Relaxed structures from a DFT study of gaseous MgEt(NH2); name: amido(ethyl)magnesium

They can include metastable forms and fragments. An ion may have rearranged or come apart. Learned potentials proposed many of the starting structures.

The neutral form of MgEt(NH2) (2 C, 7 H, 1 Mg and 1 N atoms, singlet), relaxed in ωB97X-D3(BJ):
11
pbc="F F F"
Mg -0.675 -0.73 0.618
C 1.085 1.163 -1.064
C 0.627 0.888 0.379
H 1.77 2.017 -1.133
H 1.607 0.303 -1.497
H 0.239 1.383 -1.725
H 0.151 1.789 0.787
H 1.508 0.726 1.014
N -1.854 -2.202 0.829
H -1.652 -3.073 1.299
H -2.805 -2.264 0.494

The cation of MgEt(NH2) (2 C, 7 H, 1 Mg and 1 N atoms, charge +1, doublet), relaxed in ωB97X-D3(BJ):
11
pbc="F F F"
Mg -0.895 -0.34 0.383
C 1.301 0.558 -0.501
C 0.495 1.475 0.365
H 2.202 1.114 -0.816
H 1.692 -0.326 0.018
H 0.814 0.279 -1.445
H -0.096 2.265 -0.095
H 0.788 1.629 1.402
N -1.894 -1.881 0.237
H -1.557 -2.776 -0.086
H -2.851 -1.997 0.538

The anion of MgEt(NH2) (2 C, 7 H, 1 Mg and 1 N atoms, charge -1, doublet), relaxed in ωB97X-D3(BJ):
11
pbc="F F F"
Mg 1.593 -0.629 -0.238
C -1.042 0.943 -0.116
C 0.37 1.084 -0.707
H -1.009 0.841 0.976
H -1.715 1.79 -0.334
H -1.541 0.04 -0.489
H 0.837 2.007 -0.332
H 0.303 1.216 -1.797
N 0.887 -2.13 0.799
H -0.055 -2.188 1.167
H 1.371 -2.975 1.072
